Relaxed structures from a DFT study of these cases:
- solid C8H20Sb2 (SMILES C[CH2][Sb]([CH2]C)[Sb]([CH2]C)[CH2]C); molecular crystal, 2 formula units per primitive cell
- gaseous C8H20Sb2 (SMILES C[CH2][Sb]([CH2]C)[Sb]([CH2]C)[CH2]C); 2 formula units per primitive cell

They can include metastable forms, forms that only their symmetry keeps from distorting, and reference structures, such as a clean host or a free molecule. Many lattices were held, and may come from another functional.

The crystal (C8H20Sb2), relaxed in rev-vdW-DF2 with the lattice free:
{"group": "P-1", "cell": {"a": 6.185, "b": 8.766, "c": 11.747, "alpha": 109.54, "beta": 92.38, "gamma": 98.84}, "sites": [["C", "2i", 0.1648, 0.9669, 0.2348], ["C", "2i", 0.19, 0.495, 0.6286], ["C", "2i", 0.2036, 0.3888, 0.7073], ["C", "2i", 0.2242, 0.1854, 0.0549], ["C", "2i", 0.245, 0.8476, 0.5799], ["C", "2i", 0.2909, 0.3436, 0.028], ["C", "2i", 0.3033, 0.85, 0.1572], ["C", "2i", 0.3899, 0.7783, 0.48], ["H", "2i", 0.0097, 0.0711, 0.8015], ["H", "2i", 0.0234, 0.4722, 0.583], ["H", "2i", 0.0516, 0.1301, 0.0214], ["H", "2i", 0.0702, 0.8164, 0.544], ["H", "2i", 0.0931, 0.4168, 0.7802], ["H", "2i", 0.1558, 0.2563, 0.6535], ["H", "2i", 0.1737, 0.9674, 0.3289], ["H", "2i", 0.1871, 0.4352, 0.0701], ["H", "2i", 0.2444, 0.7224, 0.1529], ["H", "2i", 0.2747, 0.3209, 0.9295], ["H", "2i", 0.2875, 0.9828, 0.6193], ["H", "2i", 0.2962, 0.849, 0.0629], ["H", "2i", 0.3059, 0.4717, 0.5586], ["H", "2i", 0.3275, 0.0939, 0.0131], ["H", "2i", 0.3531, 0.6427, 0.442], ["H", "2i", 0.3654, 0.8231, 0.4038], ["H", "2i", 0.3718, 0.4073, 0.7508], ["H", "2i", 0.4339, 0.1856, 0.4869], ["H", "2i", 0.4633, 0.4009, 0.0623], ["H", "2i", 0.4779, 0.8825, 0.1934], ["Sb", "2i", 0.2479, 0.2296, 0.2513], ["Sb", "2i", 0.2586, 0.7597, 0.7368]]}

A free molecule (8 C, 20 H and 2 Sb atoms), relaxed in rev-vdW-DF2:
30
pbc="F F F"
H 3.257 1.932 -0.606
H 2.043 1.576 -1.853
H 2.56 3.25 -1.572
H -1.507 3.105 0.937
H -2.857 2.461 1.889
H -2.354 1.646 0.392
H -0.834 -3.392 0.766
H -2.232 -3.086 1.813
H -0.803 -2.033 1.904
H 1.84 -1.306 -3.101
H 2.754 -2.597 -2.293
H 2.599 -1.006 -1.524
H 0.278 2.804 -0.516
H 1.486 3.209 0.729
H -1.505 0.407 2.476
H -0.632 1.864 2.968
H -2.712 -0.925 0.591
H -2.686 -2.271 -0.555
H 1.014 -2.645 -0.424
H 0.263 -2.994 -2.001
Sb 0.797 0.59 1.042
Sb -0.653 -0.572 -1.147
C 2.326 2.297 -1.069
C -1.98 2.174 1.284
C -1.448 -2.595 1.21
C 2.059 -1.758 -2.121
C 1.212 2.469 -0.041
C -1.014 1.315 2.092
C -2.061 -1.693 0.144
C 0.789 -2.224 -1.415
